Relaxed point defects in SrBaSi4 (Pnma)

Each is one defect in a periodic cell, named by the atoms that it adds and removes. Nearby atoms may have rearranged, and its site needn't be the most stable one. Unless it was free, the lattice is the bulk crystal's, which may come from another functional.

One Ba vacancy (Ba7Si32Sr8, charge -2), relaxed in r2SCAN:
47
Lattice="8.7444 -6.6413 0 8.7444 6.6413 0 0 0 11.3686" pbc="T T T"
Si 6.984 -1.62 0.393
Si 6.986 4.942 0.393
Ba 7.302 -4.982 1.016
Si 3.729 1.653 1.013
Si 12.556 1.658 0.963
Si 10.569 0.476 1.624
Si 10.567 2.841 1.624
Si 10.481 -3.793 1.655
Si 1.733 0.469 1.656
Sr 13.051 -1.694 2.225
Sr 4.305 -1.625 2.23
Sr 8.61 -1.523 3.335
Sr 8.613 4.847 3.339
Si 6.197 -3.784 4.047
Si 14.937 0.466 4.042
Si 6.138 0.488 4.072
Si 6.137 2.838 4.077
Ba 2.975 1.652 4.631
Ba 11.724 1.657 4.588
Si 8.139 -4.987 4.767
Si 8.074 1.661 4.807
Si 2.585 -1.656 5.239
Si 11.329 -1.663 5.239
Si 14.887 1.658 6.109
Si 6.083 1.66 6.169
Si 9.346 -1.662 6.594
Si 9.347 4.984 6.594
Ba 14.511 -1.67 6.757
Ba 5.766 -1.644 6.756
Si 11.304 -2.85 7.312
Si 2.561 -0.474 7.316
Si 11.297 -0.466 7.303
Si 11.297 3.784 7.299
Sr 8.831 -4.984 7.973
Sr 8.809 1.659 7.993
Sr 13.22 1.658 9.107
Sr 4.542 1.658 9.217
Si 6.963 -2.868 9.711
Si 6.998 -0.47 9.724
Si 15.712 -0.456 9.707
Si 6.998 3.788 9.726
Ba 10.147 -1.648 10.348
Ba 10.149 4.966 10.347
Si 5.02 -1.659 10.379
Si 13.766 -1.655 10.379
Si 10.503 -4.983 10.969
Si 10.559 1.658 10.957

One Ba vacancy (Ba7Si32Sr8, charge -1, atomic moments summing to 0.4 μB), loosely relaxed in r2SCAN:
47
Lattice="8.7444 -6.6413 0 8.7444 6.6413 0 0 0 11.3686" pbc="T T T"
Si 6.996 -1.631 0.393
Si 6.999 4.949 0.392
Ba 7.329 -4.984 0.995
Si 3.725 1.656 1.033
Si 12.59 1.648 1.056
Si 10.621 0.447 1.633
Si 10.625 2.872 1.629
Si 10.472 -3.791 1.652
Si 1.727 0.469 1.655
Sr 13.074 -1.753 2.236
Sr 4.328 -1.568 2.239
Sr 8.602 -1.545 3.347
Sr 8.602 4.868 3.348
Si 6.156 -3.77 4.036
Si 14.896 0.452 4.029
Si 6.139 0.486 4.058
Si 6.141 2.841 4.067
Ba 2.96 1.657 4.622
Si 8.102 -4.988 4.703
Ba 11.704 1.654 4.662
Si 8.082 1.656 4.756
Si 2.596 -1.659 5.243
Si 11.339 -1.66 5.244
Si 6.094 1.66 6.149
Si 14.837 1.657 6.076
Si 9.348 -1.666 6.591
Si 9.349 4.991 6.588
Ba 14.509 -1.678 6.76
Ba 5.766 -1.634 6.759
Si 11.307 -2.859 7.31
Si 2.563 -0.465 7.313
Si 11.298 -0.475 7.316
Si 11.298 3.793 7.311
Sr 8.812 -4.982 7.947
Sr 8.792 1.657 7.965
Sr 13.227 1.658 9.112
Sr 4.55 1.66 9.228
Si 6.962 -2.871 9.71
Si 7.011 -0.472 9.725
Si 15.712 -0.452 9.706
Si 7.011 3.791 9.724
Ba 10.149 -1.684 10.321
Ba 10.15 5.006 10.324
Si 13.774 -1.668 10.386
Si 5.027 -1.641 10.385
Si 10.509 -4.983 10.968
Si 10.482 1.661 11.014

One Si vacancy (Ba8Si31Sr8, charge +2), loosely relaxed in r2SCAN:
47
Lattice="8.7444 -6.6413 0 8.7444 6.6413 0 0 0 11.3686" pbc="T T T"
Si 7 -1.648 0.424
Si 7.04 4.934 0.471
Si 3.875 2.513 0.554
Ba 7.276 -4.968 1.039
Ba 7.295 1.646 1.031
Si 12.474 1.638 0.974
Si 10.523 -3.744 1.579
Si 10.469 0.509 1.649
Si 10.524 2.899 1.623
Sr 4.379 -1.822 2.297
Sr 13.049 -1.536 2.394
Sr 8.653 -1.647 3.447
Sr 8.563 4.821 3.507
Si 6.206 -3.823 4.05
Si 6.084 0.435 4.025
Si 6.087 2.817 4.04
Si 14.962 0.44 4.055
Ba 11.716 1.644 4.621
Si 8.188 -5.009 4.684
Si 8.061 1.622 4.693
Ba 2.96 1.683 4.663
Si 2.566 -1.646 5.232
Si 11.361 -1.67 5.3
Si 6.104 1.623 6.09
Si 14.969 1.634 6.1
Ba 5.801 -1.686 6.744
Si 9.382 -1.673 6.653
Si 9.358 4.958 6.653
Ba 14.52 -1.683 6.765
Si 2.578 -0.479 7.295
Si 11.348 -0.467 7.345
Si 11.353 3.782 7.281
Si 11.344 -2.854 7.369
Sr 8.83 1.643 7.902
Sr 8.821 -4.994 7.979
Sr 4.503 1.556 8.992
Sr 13.198 1.691 9.105
Si 6.94 -2.847 9.745
Si 6.968 -0.471 9.726
Si 15.507 -0.513 9.789
Si 7.028 3.754 9.758
Ba 10.128 -1.56 10.28
Ba 10.154 4.969 10.251
Si 4.993 -1.613 10.451
Si 13.744 -1.996 10.609
Si 10.514 1.683 10.946
Si 10.584 -4.954 11.04

One Si vacancy (Ba8Si31Sr8, charge +4), loosely relaxed in r2SCAN:
47
Lattice="8.7444 -6.6413 0 8.7444 6.6413 0 0 0 11.3686" pbc="T T T"
Si 7.049 -1.656 0.426
Si 3.775 2.635 0.544
Si 7.107 4.88 0.476
Ba 7.294 1.613 1.038
Si 12.46 1.706 0.964
Ba 7.258 -4.954 1.09
Si 10.466 -3.66 1.59
Si 10.484 0.503 1.634
Si 10.495 2.9 1.644
Sr 4.369 -1.805 2.282
Sr 13.045 -1.468 2.425
Sr 8.644 -1.615 3.485
Sr 8.56 4.833 3.556
Si 6.062 0.435 4.002
Si 6.052 2.83 4.011
Si 6.169 -3.798 4.054
Si 14.965 0.457 4.056
Si 8.035 1.634 4.637
Ba 2.939 1.688 4.65
Ba 11.704 1.658 4.626
Si 8.172 -4.949 4.666
Si 11.389 -1.668 5.293
Si 2.54 -1.618 5.269
Si 6.08 1.639 6.059
Si 14.945 1.645 6.093
Ba 5.832 -1.675 6.743
Si 9.424 -1.665 6.668
Ba 14.523 -1.677 6.718
Si 9.331 4.947 6.748
Si 2.565 -0.465 7.311
Si 11.403 -0.458 7.335
Si 11.341 3.782 7.289
Si 11.393 -2.849 7.361
Sr 8.845 1.606 7.847
Sr 8.851 -4.927 7.904
Sr 4.508 1.5 8.947
Sr 13.182 1.778 9.069
Si 6.997 -2.854 9.731
Si 7.016 -0.478 9.734
Si 7.075 3.691 9.718
Si 15.322 -0.58 9.917
Ba 10.183 -1.539 10.243
Ba 10.267 4.934 10.243
Si 5.043 -1.654 10.436
Si 13.778 -2.383 10.656
Si 10.467 1.675 10.945
Si 10.572 -4.981 11.086

One Si vacancy (Ba8Si31Sr8, charge -2), relaxed in r2SCAN:
47
Lattice="8.7444 -6.6413 0 8.7444 6.6413 0 0 0 11.3686" pbc="T T T"
Si 6.926 -1.655 0.428
Si 6.933 4.974 0.429
Si 12.494 1.658 0.936
Ba 7.514 -4.982 1.049
Ba 7.411 1.655 1.039
Si 10.633 -3.789 1.613
Si 1.923 0.479 1.606
Si 10.539 0.47 1.645
Si 10.536 2.848 1.643
Sr 4.272 -1.705 2.268
Sr 13.017 -1.616 2.269
Sr 8.679 -1.755 3.348
Sr 8.674 5.075 3.351
Si 6.144 0.458 3.998
Si 6.156 2.867 4.006
Si 6.138 -3.79 4.082
Si 14.88 0.47 4.075
Ba 2.908 1.654 4.558
Si 8.111 -4.984 4.739
Si 8.101 1.648 4.716
Ba 11.697 1.652 4.652
Si 11.345 -1.637 5.25
Si 2.595 -1.689 5.251
Si 6.109 1.656 6.063
Si 14.892 1.655 6.154
Si 9.355 -1.634 6.602
Si 9.351 4.945 6.604
Ba 5.747 -1.653 6.764
Ba 14.495 -1.664 6.764
Si 11.296 -2.866 7.291
Si 2.545 -0.465 7.297
Si 11.314 -0.472 7.344
Si 11.312 3.782 7.34
Sr 8.843 -4.982 8.039
Sr 8.814 1.654 7.954
Sr 4.394 1.655 9.122
Sr 13.205 1.659 9.103
Si 6.958 -0.453 9.736
Si 6.959 3.773 9.738
Si 6.936 -2.845 9.753
Si 15.681 -0.477 9.752
Ba 10.172 -1.748 10.384
Si 13.706 -1.709 10.394
Si 4.956 -1.606 10.389
Ba 10.172 5.071 10.386
Si 10.52 -4.979 10.939
Si 10.514 1.66 10.949

One Si vacancy (Ba8Si31Sr8, charge +3, atomic moments summing to 0.4 μB), loosely relaxed in r2SCAN:
47
Lattice="8.7444 -6.6413 0 8.7444 6.6413 0 0 0 11.3686" pbc="T T T"
Si 7.022 -1.649 0.429
Si 3.824 2.573 0.543
Si 7.07 4.912 0.475
Ba 7.305 1.629 1.038
Si 12.465 1.674 0.956
Ba 7.261 -4.952 1.071
Si 10.497 -3.707 1.584
Si 10.479 0.508 1.638
Si 10.504 2.899 1.627
Sr 4.371 -1.814 2.292
Sr 13.041 -1.494 2.42
Sr 8.649 -1.627 3.467
Sr 8.561 4.826 3.534
Si 6.073 0.435 4.015
Si 6.069 2.823 4.024
Si 6.188 -3.809 4.052
Si 14.966 0.452 4.052
Ba 11.709 1.651 4.618
Si 8.183 -4.976 4.674
Si 8.048 1.629 4.668
Ba 2.951 1.687 4.665
Si 2.544 -1.631 5.248
Si 11.377 -1.669 5.301
Si 6.093 1.632 6.074
Si 14.962 1.64 6.095
Ba 5.818 -1.68 6.742
Si 9.406 -1.674 6.665
Ba 14.522 -1.68 6.725
Si 9.344 4.957 6.705
Si 2.573 -0.471 7.302
Si 11.377 -0.461 7.342
Si 11.35 3.785 7.282
Si 11.373 -2.85 7.369
Sr 8.839 -4.954 7.936
Sr 8.842 1.622 7.87
Sr 4.502 1.52 8.962
Sr 13.183 1.754 9.08
Si 6.971 -2.846 9.742
Si 6.99 -0.47 9.73
Si 7.055 3.722 9.734
Si 15.397 -0.55 9.855
Ba 10.228 4.946 10.24
Ba 10.148 -1.545 10.264
Si 5.02 -1.628 10.448
Si 13.76 -2.256 10.663
Si 10.492 1.681 10.938
Si 10.575 -4.97 11.059

One Si vacancy (Ba8Si31Sr8, charge +1, atomic moments summing to 0.3 μB), loosely relaxed in r2SCAN:
47
Lattice="8.7444 -6.6413 0 8.7444 6.6413 0 0 0 11.3686" pbc="T T T"
Si 6.989 -1.65 0.421
Si 7.034 4.941 0.467
Si 3.829 2.454 0.563
Ba 7.287 1.654 1.023
Si 12.48 1.654 0.984
Ba 7.335 -4.969 1.05
Si 10.547 -3.742 1.621
Si 10.531 2.932 1.608
Si 10.478 0.536 1.683
Sr 4.378 -1.808 2.291
Sr 13.006 -1.566 2.374
Sr 8.687 -1.662 3.405
Sr 8.562 4.829 3.502
Si 6.096 0.437 4.027
Si 6.096 2.819 4.045
Si 6.21 -3.819 4.056
Si 14.953 0.442 4.057
Ba 2.94 1.707 4.628
Ba 11.722 1.654 4.62
Si 8.18 -5.011 4.71
Si 8.069 1.621 4.702
Si 2.566 -1.642 5.224
Si 11.367 -1.642 5.281
Si 6.107 1.623 6.095
Si 14.957 1.631 6.109
Si 9.383 -1.673 6.631
Si 9.355 4.953 6.644
Ba 5.797 -1.685 6.744
Ba 14.51 -1.678 6.766
Si 11.342 -2.858 7.336
Si 2.568 -0.476 7.285
Si 11.336 -0.47 7.345
Si 11.347 3.782 7.276
Sr 8.839 1.64 7.918
Sr 8.849 -4.972 8.009
Sr 4.452 1.57 9.007
Sr 13.191 1.69 9.109
Si 6.941 -2.851 9.744
Si 6.969 -0.471 9.725
Si 7.041 3.765 9.75
Si 15.499 -0.506 9.791
Ba 10.166 -1.648 10.337
Ba 10.167 4.998 10.256
Si 4.991 -1.615 10.437
Si 13.744 -2.024 10.608
Si 10.568 -4.98 10.995
Si 10.515 1.678 10.957

One Si vacancy (Ba8Si31Sr8, charge -1, atomic moments summing to 0.3 μB), relaxed in r2SCAN:
47
Lattice="8.7444 -6.6413 0 8.7444 6.6413 0 0 0 11.3686" pbc="T T T"
Si 6.94 -1.638 0.435
Si 6.943 4.955 0.437
Si 12.501 1.653 0.94
Ba 7.43 -4.977 1.019
Ba 7.426 1.66 1.043
Si 10.649 -3.821 1.606
Si 1.959 0.518 1.581
Si 10.543 0.468 1.643
Si 10.545 2.849 1.64
Sr 4.268 -1.71 2.283
Sr 13.009 -1.622 2.282
Sr 8.682 -1.735 3.37
Sr 8.681 5.044 3.374
Si 6.144 0.462 4.001
Si 6.146 2.859 4.007
Si 6.148 -3.796 4.069
Si 14.894 0.471 4.063
Ba 2.906 1.66 4.602
Ba 11.696 1.654 4.649
Si 8.12 -4.982 4.736
Si 8.097 1.657 4.725
Si 2.602 -1.685 5.256
Si 11.348 -1.637 5.257
Si 6.102 1.656 6.066
Si 14.892 1.654 6.139
Si 9.36 -1.632 6.61
Si 9.36 4.95 6.611
Ba 5.762 -1.656 6.754
Ba 14.508 -1.661 6.754
Si 11.301 -2.858 7.305
Si 2.557 -0.465 7.304
Si 11.322 -0.467 7.34
Si 11.323 3.784 7.338
Sr 8.819 1.657 7.947
Sr 8.837 -4.987 8.032
Sr 4.391 1.659 9.127
Sr 13.206 1.66 9.094
Si 6.947 -0.444 9.742
Si 6.953 3.762 9.741
Si 6.929 -2.832 9.755
Si 15.66 -0.493 9.757
Ba 10.158 5.05 10.346
Ba 10.16 -1.725 10.351
Si 13.704 -1.728 10.416
Si 4.959 -1.608 10.416
Si 10.459 -4.982 10.899
Si 10.526 1.659 10.946

One interstitial Ba atom (Ba9Si32Sr8, charge +2), loosely relaxed in r2SCAN:
49
Lattice="8.7444 -6.6413 0 8.7444 6.6413 0 0 0 11.3686" pbc="T T T"
Si 12.472 3.023 0.197
Si 6.999 4.986 0.383
Si 7.023 -1.596 0.459
Ba 6.842 1.765 0.837
Ba 7.07 -4.994 1.02
Si 3.51 1.715 1.008
Si 12.151 0.93 1.182
Si 10.344 -3.626 1.637
Si 1.528 0.604 1.722
Si 10.671 2.828 1.716
Sr 13.098 -1.896 2.28
Ba 9.46 -0.094 2.308
Sr 4.306 -1.485 2.388
Sr 8.651 4.877 3.397
Sr 8.404 -2.533 3.983
Si 6.142 2.688 4.014
Si 5.962 -4.112 4.058
Si 6.428 0.299 4.108
Si 14.662 0.193 4.152
Ba 3 1.607 4.604
Si 7.933 -5.416 4.796
Ba 11.689 1.732 4.805
Si 8.168 1.786 4.831
Si 11.181 -1.605 5.186
Si 2.603 -1.62 5.294
Si 6.176 1.551 6.114
Si 14.758 1.488 6.181
Si 9.347 4.984 6.618
Ba 14.508 -1.807 6.76
Si 9.282 -1.568 6.759
Ba 5.688 -1.709 6.864
Si 11.225 -2.901 7.193
Si 11.344 -0.522 7.272
Si 2.528 -0.424 7.343
Si 11.32 3.839 7.366
Sr 8.733 -4.969 7.972
Sr 8.883 1.708 8.024
Sr 13.161 1.543 9.024
Sr 4.341 1.666 9.108
Si 15.637 -0.471 9.708
Si 7.202 -0.376 9.74
Si 7.032 3.81 9.676
Si 6.874 -2.75 9.78
Ba 10.23 -1.638 10.197
Si 13.747 -1.779 10.414
Ba 10.167 5.067 10.353
Si 5.075 -1.296 10.456
Si 10.305 -4.9 10.998
Si 10.484 1.712 10.993

One interstitial Ba atom (Ba9Si32Sr8, charge +3, atomic moments summing to 0.4 μB), loosely relaxed in r2SCAN:
49
Lattice="8.7444 -6.6413 0 8.7444 6.6413 0 0 0 11.3686" pbc="T T T"
Si 12.485 3.125 0.132
Si 6.973 4.965 0.392
Si 7.023 -1.668 0.507
Ba 6.8 1.76 0.873
Ba 7.129 -5.047 1.049
Si 3.522 1.729 1.001
Si 12.287 1.058 1.167
Si 10.352 -3.619 1.628
Si 1.555 0.608 1.723
Si 10.726 2.931 1.676
Sr 13.11 -1.88 2.289
Ba 9.568 -0.017 2.256
Sr 4.279 -1.465 2.477
Sr 8.649 4.905 3.414
Sr 8.364 -2.448 3.932
Si 6.13 2.695 4.019
Si 5.954 -4.089 4.051
Si 14.677 0.213 4.145
Si 6.427 0.311 4.077
Ba 2.97 1.61 4.611
Si 7.942 -5.358 4.764
Si 8.181 1.788 4.783
Ba 11.693 1.751 4.829
Si 11.152 -1.594 5.189
Si 2.598 -1.62 5.318
Si 6.2 1.536 6.098
Si 14.771 1.5 6.168
Si 9.346 4.978 6.642
Ba 14.513 -1.812 6.758
Ba 5.685 -1.732 6.84
Si 9.273 -1.605 6.772
Si 11.249 -2.892 7.196
Si 11.32 -0.513 7.271
Si 2.533 -0.429 7.363
Si 11.319 3.831 7.389
Sr 8.746 -4.996 7.945
Sr 8.852 1.701 8.011
Sr 13.183 1.501 8.99
Sr 4.337 1.641 9.11
Si 15.627 -0.499 9.707
Si 6.985 3.775 9.691
Si 6.9 -2.838 9.818
Si 7.065 -0.475 9.763
Ba 10.256 -1.663 10.177
Ba 10.06 5.101 10.323
Si 13.723 -1.775 10.425
Si 4.986 -1.529 10.572
Si 10.317 -4.902 10.991
Si 10.555 1.764 10.954

One interstitial Sr atom (Ba8Si32Sr9, charge +2), loosely relaxed in r2SCAN:
49
Lattice="8.7444 -6.6413 0 8.7444 6.6413 0 0 0 11.3686" pbc="T T T"
Si 6.892 -1.737 0.337
Si 6.88 4.852 0.322
Si 12.486 1.449 0.832
Ba 7.209 -5.079 0.946
Ba 7.245 1.529 0.901
Si 3.662 1.535 1.023
Si 10.474 0.392 1.54
Si 10.614 2.753 1.487
Si 10.44 -3.91 1.738
Si 1.695 0.33 1.699
Sr 4.256 -1.733 2.221
Sr 13.001 -1.675 2.23
Sr 8.606 4.428 3.061
Sr 8.641 -1.617 3.21
Si 6.205 0.346 4.017
Si 6.256 2.722 4.01
Si 6.168 -3.768 4.066
Si 14.883 0.465 4.056
Ba 11.728 1.609 4.535
Sr 9.035 -6.1 4.576
Ba 3.335 1.743 4.565
Si 8.172 1.489 4.733
Si 2.445 -1.733 5.109
Si 11.256 -1.733 5.213
Si 8.101 -3.639 5.529
Si 6.202 1.567 6.086
Si 14.849 1.684 6.134
Si 9.185 4.776 6.491
Si 9.295 -1.82 6.567
Ba 5.553 -1.675 6.735
Ba 14.473 -1.705 6.663
Si 2.302 -0.443 7.114
Si 11.198 3.797 7.207
Si 11.28 -2.905 7.285
Si 11.167 -0.5 7.263
Sr 8.787 1.592 7.955
Sr 8.768 -5.045 8.213
Sr 13.144 1.621 9.007
Sr 4.368 1.58 9.097
Si 6.911 -0.541 9.643
Si 6.893 3.681 9.624
Si 6.861 -2.916 9.66
Si 15.592 -0.58 9.657
Ba 10.099 -1.76 10.316
Si 13.65 -1.808 10.32
Si 4.917 -1.686 10.334
Ba 10.094 4.901 10.267
Si 10.495 1.545 10.837
Si 10.429 -5.081 11.043

One interstitial Sr atom (Ba8Si32Sr9, charge +3, atomic moments summing to 0.3 μB), loosely relaxed in r2SCAN:
49
Lattice="8.7444 -6.6413 0 8.7444 6.6413 0 0 0 11.3686" pbc="T T T"
Si 6.897 -1.736 0.327
Si 6.891 4.862 0.318
Ba 7.213 -5.074 0.9
Si 12.505 1.433 0.853
Ba 7.241 1.53 0.907
Si 3.649 1.532 1.042
Si 10.481 0.386 1.541
Si 10.638 2.748 1.481
Si 1.677 0.318 1.702
Si 10.42 -3.921 1.751
Sr 4.261 -1.724 2.208
Sr 12.988 -1.728 2.192
Sr 8.645 4.384 3.042
Sr 8.639 -1.588 3.184
Si 6.267 -3.751 4.039
Si 6.191 0.355 4.022
Si 6.244 2.736 4.021
Si 14.826 0.535 4.094
Ba 11.618 1.608 4.534
Sr 9.023 -6.098 4.565
Ba 3.334 1.722 4.569
Si 8.153 1.493 4.742
Si 2.473 -1.717 5.086
Si 11.233 -1.75 5.205
Si 8.126 -3.615 5.555
Si 6.19 1.578 6.095
Si 14.912 1.68 6.164
Si 9.194 4.747 6.438
Si 9.268 -1.784 6.574
Ba 14.455 -1.732 6.7
Ba 5.536 -1.629 6.767
Si 2.289 -0.445 7.098
Si 11.206 3.802 7.188
Si 11.242 -2.921 7.28
Si 11.159 -0.518 7.263
Sr 8.784 1.607 7.965
Sr 8.792 -5.072 8.241
Sr 13.145 1.623 9.023
Sr 4.365 1.583 9.111
Si 6.872 -2.91 9.648
Si 15.598 -0.581 9.649
Si 6.921 -0.535 9.639
Si 6.903 3.679 9.627
Ba 10.106 -1.758 10.331
Si 13.657 -1.809 10.311
Si 4.924 -1.687 10.322
Ba 10.102 4.891 10.26
Si 10.517 1.533 10.841
Si 10.424 -5.085 11.054

One interstitial Sr atom (Ba8Si32Sr9, charge +1, atomic moments summing to 0.4 μB), loosely relaxed in r2SCAN:
49
Lattice="8.7444 -6.6413 0 8.7444 6.6413 0 0 0 11.3686" pbc="T T T"
Si 6.892 4.824 0.328
Si 6.882 -1.744 0.354
Si 12.487 1.426 0.822
Ba 7.206 -5.105 0.948
Ba 7.245 1.526 0.899
Si 3.656 1.523 1.022
Si 10.466 0.389 1.53
Si 10.628 2.749 1.483
Si 10.436 -3.909 1.726
Si 1.688 0.326 1.703
Sr 4.26 -1.755 2.248
Sr 12.99 -1.685 2.239
Sr 8.605 4.405 3.08
Sr 8.623 -1.615 3.224
Si 6.149 0.349 4.006
Si 14.842 0.404 4.022
Si 6.2 2.721 3.98
Si 6.265 -3.833 4.058
Sr 8.972 -6.104 4.579
Ba 11.754 1.602 4.554
Ba 3.261 1.785 4.594
Si 8.124 1.484 4.707
Si 2.462 -1.72 5.114
Si 11.196 -1.665 5.233
Si 8.202 -3.596 5.563
Si 6.167 1.577 6.066
Si 14.936 1.646 6.109
Si 9.201 4.757 6.494
Si 9.226 -1.576 6.623
Ba 5.634 -1.69 6.713
Ba 14.455 -1.707 6.655
Si 2.303 -0.443 7.121
Si 11.226 3.796 7.209
Si 11.175 -2.84 7.281
Si 11.38 -0.449 7.282
Sr 8.813 1.524 7.911
Sr 8.761 -5.044 8.212
Sr 13.174 1.604 8.98
Sr 4.343 1.592 9.078
Si 6.895 3.659 9.62
Si 6.847 -2.925 9.675
Si 6.892 -0.552 9.654
Si 15.605 -0.602 9.664
Si 13.659 -1.821 10.33
Ba 10.089 -1.746 10.29
Ba 10.089 4.894 10.265
Si 4.903 -1.701 10.36
Si 10.505 1.551 10.824
Si 10.424 -5.087 11.039

One interstitial Si atom (Ba8Si33Sr8, charge +2), loosely relaxed in r2SCAN:
49
Lattice="8.7444 -6.6413 0 8.7444 6.6413 0 0 0 11.3686" pbc="T T T"
Si 6.964 4.967 0.324
Si 6.926 -1.718 0.364
Ba 7.069 1.646 0.756
Si 3.718 1.652 0.939
Ba 7.298 -5 1.005
Si 12.293 1.663 1.186
Si 10.487 -3.842 1.614
Si 1.81 0.4 1.608
Si 10.413 0.291 1.728
Si 10.261 2.854 1.718
Sr 4.284 -1.714 2.231
Sr 13.002 -1.671 2.211
Sr 8.663 5.124 3.196
Sr 8.719 -1.831 3.381
Si 9.016 1.416 3.414
Si 6.673 0.678 3.862
Si 14.978 0.45 4.022
Si 6.229 -3.807 4.051
Si 6.108 2.985 4.05
Ba 2.964 1.644 4.558
Si 8.189 -5.009 4.726
Ba 11.952 1.564 4.73
Si 2.646 -1.794 5.171
Si 8.199 2.784 5.202
Si 11.346 -1.701 5.261
Si 6.326 1.616 6.033
Si 14.963 1.63 6.105
Si 9.368 4.569 6.427
Si 9.361 -1.698 6.615
Ba 5.838 -1.71 6.694
Ba 14.452 -1.632 6.712
Si 2.349 -0.584 7.204
Si 11.317 -2.916 7.3
Si 11.324 -0.538 7.342
Si 11.408 3.687 7.281
Sr 8.817 -4.974 7.952
Sr 8.877 1.484 8.083
Sr 4.404 1.624 9.062
Sr 13.126 1.603 9.213
Si 6.939 3.809 9.612
Si 6.907 -2.929 9.682
Si 6.889 -0.56 9.664
Si 15.663 -0.455 9.657
Ba 10.103 -1.738 10.309
Ba 10.118 4.924 10.303
Si 4.931 -1.744 10.367
Si 13.71 -1.685 10.352
Si 10.493 -5.041 10.933
Si 10.344 1.595 11.081

One interstitial Si atom (Ba8Si33Sr8, charge +4), loosely relaxed in r2SCAN:
49
Lattice="8.7444 -6.6413 0 8.7444 6.6413 0 0 0 11.3686" pbc="T T T"
Si 6.942 -1.664 0.299
Si 6.899 4.907 0.336
Ba 7.066 -5.011 0.77
Si 12.493 1.702 0.92
Ba 7.289 1.637 0.974
Si 3.571 1.603 1.217
Si 10.599 0.427 1.574
Si 10.495 2.803 1.593
Si 10.336 -3.795 1.773
Si 1.621 0.374 1.792
Sr 4.299 -1.699 2.205
Sr 13.061 -1.698 2.219
Sr 8.585 -1.455 3.015
Sr 8.71 4.768 3.385
Si 8.804 -4.798 3.668
Si 6.487 -3.701 3.936
Si 6.176 0.431 4.035
Si 15.556 0.593 4.114
Si 6.294 2.802 4.053
Ba 11.765 1.637 4.527
Ba 3.206 1.529 4.698
Si 8.183 1.465 4.801
Si 11.35 -1.703 5.087
Si 2.609 -1.724 5.232
Si 8.678 -3.476 5.654
Si 9.207 -1.061 6.012
Si 6.625 -4.761 6.079
Si 6.18 1.616 6.12
Si 9.366 4.875 6.583
Ba 14.578 -1.681 6.681
Ba 5.693 -1.619 6.729
Si 10.775 -2.991 7.009
Si 11.143 -0.673 7.266
Si 2.564 -0.576 7.322
Si 11.33 3.686 7.272
Sr 8.807 1.701 7.998
Sr 8.852 -5.312 8.227
Sr 13.181 1.645 9.052
Sr 4.377 1.581 9.164
Si 6.946 -2.845 9.608
Si 6.943 -0.464 9.626
Si 15.568 -0.58 9.653
Si 6.893 3.697 9.662
Si 13.637 -1.802 10.338
Si 4.967 -1.666 10.317
Ba 10.086 -1.712 10.335
Ba 10.135 4.881 10.318
Si 10.527 1.612 10.907
Si 10.34 -5.044 11.148

One interstitial Si atom (Ba8Si33Sr8, charge -2), loosely relaxed in r2SCAN:
49
Lattice="8.7444 -6.6413 0 8.7444 6.6413 0 0 0 11.3686" pbc="T T T"
Si 6.959 -1.655 0.405
Si 6.964 4.971 0.405
Si 3.821 1.668 0.594
Si 12.567 1.648 0.922
Ba 7.389 -4.986 1.014
Ba 7.473 1.657 0.962
Si 10.66 -3.809 1.508
Si 1.921 0.491 1.515
Si 10.613 0.459 1.636
Si 10.622 2.861 1.63
Sr 13.111 -1.817 2.364
Sr 4.368 -1.504 2.363
Si 4.789 1.661 2.837
Sr 8.695 -1.712 3.357
Sr 8.704 5.027 3.358
Si 6.112 -3.766 3.987
Si 14.855 0.441 3.984
Si 6.334 0.342 4.091
Si 6.335 2.977 4.097
Ba 11.713 1.655 4.586
Si 8.046 -4.986 4.662
Si 8.253 1.658 4.736
Ba 2.616 1.651 4.908
Si 2.639 -1.683 5.285
Si 11.378 -1.642 5.284
Si 14.836 1.657 6.046
Si 6.218 1.655 6.092
Si 9.371 -1.609 6.6
Si 9.376 4.927 6.6
Ba 5.795 -1.663 6.751
Ba 14.537 -1.653 6.75
Si 11.329 -0.439 7.336
Si 11.334 3.752 7.335
Si 11.301 -2.814 7.37
Si 2.564 -0.515 7.374
Sr 8.761 -4.985 7.999
Sr 8.845 1.661 7.954
Sr 4.479 1.656 8.981
Sr 13.237 1.654 9.095
Si 6.936 -2.863 9.724
Si 6.972 -0.466 9.704
Si 15.69 -0.459 9.722
Si 6.964 3.787 9.704
Ba 10.168 -1.673 10.343
Ba 10.163 4.992 10.341
Si 13.733 -1.692 10.403
Si 4.987 -1.613 10.396
Si 10.316 -4.987 10.789
Si 10.582 1.657 10.942

One interstitial Si atom (Ba8Si33Sr8, charge +3, atomic moments summing to 0.3 μB), loosely relaxed in r2SCAN:
49
Lattice="8.7444 -6.6413 0 8.7444 6.6413 0 0 0 11.3686" pbc="T T T"
Si 6.947 -1.665 0.302
Si 6.896 4.899 0.35
Ba 7.065 -5.013 0.799
Si 12.486 1.685 0.912
Ba 7.292 1.632 0.983
Si 3.581 1.615 1.204
Si 10.591 0.414 1.584
Si 10.499 2.798 1.601
Si 10.335 -3.787 1.755
Si 1.645 0.368 1.81
Sr 4.296 -1.7 2.211
Sr 13.039 -1.734 2.227
Sr 8.584 -1.497 3.047
Sr 8.713 4.779 3.382
Si 8.799 -4.781 3.618
Si 6.459 -3.733 3.946
Si 6.166 0.446 4.024
Si 6.254 2.827 4.043
Si 15.551 0.579 4.105
Ba 11.752 1.634 4.534
Ba 3.177 1.544 4.704
Si 8.169 1.489 4.783
Si 11.356 -1.697 5.1
Si 2.61 -1.729 5.241
Si 8.707 -3.476 5.646
Si 9.22 -1.023 6.005
Si 6.626 -4.776 6.085
Si 6.174 1.63 6.104
Si 9.367 4.888 6.595
Ba 14.566 -1.665 6.669
Ba 5.726 -1.626 6.697
Si 10.791 -2.986 7.039
Si 2.575 -0.573 7.324
Si 11.172 -0.65 7.264
Si 11.329 3.69 7.283
Sr 8.807 1.691 7.979
Sr 8.864 -5.287 8.204
Sr 13.181 1.625 9.042
Sr 4.368 1.59 9.163
Si 6.943 -2.852 9.611
Si 6.938 -0.47 9.623
Si 15.587 -0.58 9.664
Si 6.894 3.696 9.667
Si 13.647 -1.791 10.342
Si 4.968 -1.673 10.323
Ba 10.101 -1.718 10.321
Ba 10.129 4.884 10.332
Si 10.514 1.605 10.913
Si 10.34 -5.059 11.145
